Relaxed structures from a DFT study of the Σ7 (321)[-111] symmetric tilt grain boundary in bcc Mo

They can include metastable forms and reference structures, such as a clean host or a free molecule. Learned potentials proposed many of the starting structures, and made any amorphous part.

One form of the boundary (Mo30), relaxed in r2SCAN:
{"group": "P2_1", "cell": {"a": 2.729, "b": 25.746, "c": 6.867, "beta": 97.61}, "sites": [["Mo", "2a", 0.0048, 0.0654, 0.0303], ["Mo", "2a", 0.0767, 0.2268, 0.2486], ["Mo", "2a", 0.0775, 0.4085, 0.1928], ["Mo", "2a", 0.1358, 0.698, 0.401], ["Mo", "2a", 0.1536, 0.9302, 0.453], ["Mo", "2a", 0.2098, 0.5317, 0.6131], ["Mo", "2a", 0.2191, 0.0988, 0.6715], ["Mo", "2a", 0.2648, 0.3683, 0.8371], ["Mo", "2a", 0.2711, 0.8185, 0.8303], ["Mo", "2a", 0.2895, 0.2599, 0.8817], ["Mo", "2a", 0.3567, 0.663, 0.0427], ["Mo", "2a", 0.367, 0.9678, 0.1038], ["Mo", "2a", 0.4218, 0.5013, 0.2589], ["Mo", "2a", 0.4311, 0.1306, 0.3158], ["Mo", "2a", 0.4947, 0.3027, 0.5395]]}

One form of the boundary (Mo60), relaxed in r2SCAN:
60
Lattice="2.7287 0 0 0.9096 13.6129 0 0 0 25.7254" pbc="T T T"
Mo 2.955 5.591 0.723
Mo 2.04 12.405 0.713
Mo 0.228 1.215 1.533
Mo 2.053 8.015 1.544
Mo 2.059 3.651 2.394
Mo 1.147 10.462 2.379
Mo 1.138 6.078 3.277
Mo 2.947 12.896 3.264
Mo 1.156 1.679 4.037
Mo 2.936 8.478 4.026
Mo 2.993 4.159 4.902
Mo 2.052 10.963 4.868
Mo 2.085 6.526 5.928
Mo 1.131 13.31 5.936
Mo 2.079 2.131 6.407
Mo 0.982 9.001 6.398
Mo 1.291 4.5 7.489
Mo 1.746 11.306 7.63
Mo 0.527 2.194 8.721
Mo 2.534 8.938 8.712
Mo 0.677 6.504 9.183
Mo 2.54 13.332 9.191
Mo 3.447 10.965 10.217
Mo 1.597 4.157 10.251
Mo 2.481 1.672 11.093
Mo 1.611 8.485 11.082
Mo 1.593 12.884 11.842
Mo 2.492 6.09 11.855
Mo 0.692 3.656 12.74
Mo 2.514 10.457 12.725
Mo 1.598 1.208 13.575
Mo 0.683 8.022 13.586
Mo 1.586 5.598 14.406
Mo 3.41 12.398 14.396
Mo 2.492 3.151 15.242
Mo 1.579 9.962 15.257
Mo 0.691 0.716 16.126
Mo 2.5 7.535 16.14
Mo 0.702 5.135 16.888
Mo 2.482 11.934 16.9
Mo 1.587 2.65 17.73
Mo 0.646 9.454 17.765
Mo 2.507 0.303 18.799
Mo 1.553 7.087 18.791
Mo 2.656 4.612 19.261
Mo 1.559 11.481 19.27
Mo 2.347 9.113 20.352
Mo 1.892 2.307 20.493
Mo 1.105 4.675 21.575
Mo 3.111 11.419 21.583
Mo 2.962 7.109 22.046
Mo 1.098 0.281 22.054
Mo 0.191 2.648 23.079
Mo 2.041 9.456 23.114
Mo 2.027 5.128 23.945
Mo 1.157 11.941 23.956
Mo 2.045 0.728 24.705
Mo 1.146 7.523 24.718
Mo 1.124 3.156 25.587
Mo 2.946 9.957 25.603

The boundary's supercell (Mo150), relaxed in r2SCAN:
150
Lattice="7.2764 6.8065 0 -6.3669 6.8065 0 0 0 25.7458" pbc="T T T"
Mo -5.465 7.508 0.831
Mo -2.736 7.508 0.831
Mo -0.007 7.508 0.831
Mo 2.721 7.508 0.831
Mo 5.45 7.508 0.831
Mo -2.727 3.078 1.799
Mo 0.002 3.079 1.799
Mo 2.731 3.078 1.799
Mo -0.908 9.885 1.799
Mo 1.821 9.885 1.799
Mo -3.68 5.487 2.356
Mo -0.952 5.488 2.355
Mo 1.777 5.487 2.356
Mo 4.506 5.487 2.356
Mo 0.867 12.294 2.355
Mo -0.876 1.106 3.39
Mo -4.515 7.912 3.39
Mo -1.786 7.912 3.39
Mo 0.943 7.912 3.39
Mo 3.672 7.912 3.39
Mo -2.75 5.655 4.676
Mo -0.022 5.655 4.675
Mo 2.707 5.656 4.676
Mo 5.436 5.656 4.676
Mo 1.798 12.462 4.675
Mo -1.778 3.138 5.074
Mo 0.951 3.139 5.073
Mo -2.688 9.945 5.074
Mo 0.041 9.945 5.073
Mo 2.77 9.944 5.073
Mo -4.543 7.616 6.178
Mo -1.814 7.616 6.179
Mo 0.914 7.616 6.179
Mo 3.642 7.616 6.179
Mo 6.371 7.616 6.179
Mo -3.626 5.12 7.033
Mo -0.897 5.12 7.033
Mo 1.832 5.12 7.033
Mo 4.56 5.12 7.033
Mo 0.922 11.927 7.033
Mo 0 2.734 7.773
Mo 2.729 2.734 7.773
Mo -0.91 9.54 7.773
Mo 1.819 9.54 7.773
Mo 4.548 9.54 7.773
Mo -5.437 7.104 8.676
Mo -2.709 7.104 8.676
Mo 0.02 7.104 8.676
Mo 2.748 7.104 8.676
Mo 5.477 7.104 8.677
Mo -1.801 4.662 9.511
Mo 0.928 4.662 9.511
Mo 3.656 4.662 9.511
Mo 0.018 11.468 9.511
Mo 2.747 11.468 9.511
Mo -0.898 2.242 10.328
Mo 1.83 2.242 10.328
Mo -1.808 9.049 10.328
Mo 0.921 9.049 10.328
Mo 3.649 9.049 10.328
Mo -3.623 6.603 11.189
Mo -0.894 6.603 11.189
Mo 1.834 6.604 11.189
Mo 4.563 6.603 11.189
Mo 0.925 13.41 11.189
Mo -2.713 4.179 12.058
Mo 0.016 4.179 12.058
Mo 2.744 4.179 12.058
Mo -0.894 10.985 12.058
Mo 1.835 10.985 12.058
Mo 0.916 1.764 12.838
Mo -2.722 8.571 12.838
Mo 0.007 8.571 12.838
Mo 2.736 8.571 12.838
Mo 5.464 8.571 12.838
Mo -4.54 6.105 13.704
Mo -1.812 6.105 13.704
Mo 0.917 6.105 13.704
Mo 3.646 6.105 13.704
Mo 6.374 6.105 13.704
Mo -0.911 3.728 14.672
Mo 1.817 3.728 14.672
Mo -1.821 10.534 14.672
Mo 0.908 10.534 14.672
Mo 3.636 10.534 14.672
Mo 0.042 1.319 15.228
Mo -3.596 8.126 15.229
Mo -0.867 8.125 15.229
Mo 1.861 8.125 15.228
Mo 4.59 8.126 15.228
Mo -2.762 5.701 16.263
Mo -0.034 5.701 16.263
Mo 2.695 5.701 16.263
Mo 5.424 5.701 16.263
Mo 1.786 12.507 16.263
Mo -0.888 1.151 17.548
Mo -4.526 7.957 17.548
Mo -1.798 7.957 17.548
Mo 0.931 7.958 17.548
Mo 3.66 7.958 17.548
Mo -1.86 3.669 17.946
Mo 0.869 3.668 17.946
Mo 3.597 3.668 17.947
Mo -0.041 10.474 17.946
Mo 2.688 10.475 17.947
Mo -5.462 5.997 19.051
Mo -2.733 5.997 19.052
Mo -0.004 5.997 19.052
Mo 2.724 5.997 19.051
Mo 5.453 5.997 19.051
Mo -0.012 1.686 19.906
Mo -3.651 8.493 19.906
Mo -0.922 8.493 19.906
Mo 1.807 8.493 19.906
Mo 4.535 8.493 19.906
Mo -3.638 4.073 20.646
Mo -0.909 4.073 20.646
Mo 1.819 4.073 20.646
Mo -1.819 10.879 20.646
Mo 0.909 10.879 20.646
Mo -4.568 6.509 21.549
Mo -1.839 6.509 21.549
Mo 0.89 6.509 21.549
Mo 3.618 6.509 21.549
Mo 6.347 6.509 21.549
Mo -1.837 2.145 22.384
Mo 0.892 2.144 22.384
Mo -2.746 8.951 22.384
Mo -0.018 8.951 22.384
Mo 2.711 8.951 22.384
Mo -2.74 4.564 23.201
Mo -0.011 4.564 23.201
Mo 2.717 4.564 23.201
Mo -0.921 11.371 23.201
Mo 1.808 11.371 23.201
Mo -0.015 0.203 24.061
Mo -3.654 7.009 24.061
Mo -0.925 7.009 24.062
Mo 1.804 7.01 24.061
Mo 4.533 7.01 24.061
Mo -0.925 2.628 24.931
Mo 1.804 2.628 24.931
Mo -1.835 9.434 24.931
Mo 0.894 9.434 24.931
Mo 3.623 9.434 24.931
Mo -4.555 5.042 25.711
Mo -1.826 5.042 25.711
Mo 0.903 5.042 25.711
Mo 3.631 5.042 25.711
Mo -0.007 11.848 25.711

The cleaved cell (Mo30), relaxed in r2SCAN:
30
Lattice="2.7287 0 0 -0.9096 6.8065 0 0 0 38.7458" pbc="T T F"
Mo -0.015 5.781 7.265
Mo 0.875 3.381 8.007
Mo 1.823 0.957 8.712
Mo 1.852 5.332 9.576
Mo 0.04 2.903 10.41
Mo 0.945 0.468 11.26
Mo 0.921 4.837 12.128
Mo 1.831 2.407 12.961
Mo -0.902 6.785 13.801
Mo 0.015 4.351 14.653
Mo 0.919 1.931 15.468
Mo 0.913 6.287 16.304
Mo 1.836 3.865 17.237
Mo 0.014 1.483 17.905
Mo -0.018 5.765 18.824
Mo 1.857 1.008 20.206
Mo 0.871 3.555 20.269
Mo -0.03 5.811 21.628
Mo -0.001 1.534 22.514
Mo 1.822 3.912 23.204
Mo 0.885 6.337 24.131
Mo 0.888 1.979 24.953
Mo -0.014 4.396 25.772
Mo 2.709 0.024 26.623
Mo 1.822 2.463 27.488
Mo 0.918 4.893 28.336
Mo 0.911 0.521 29.17
Mo -0.024 2.952 30.038
Mo 1.748 5.378 30.741
Mo 1.768 0.971 31.481
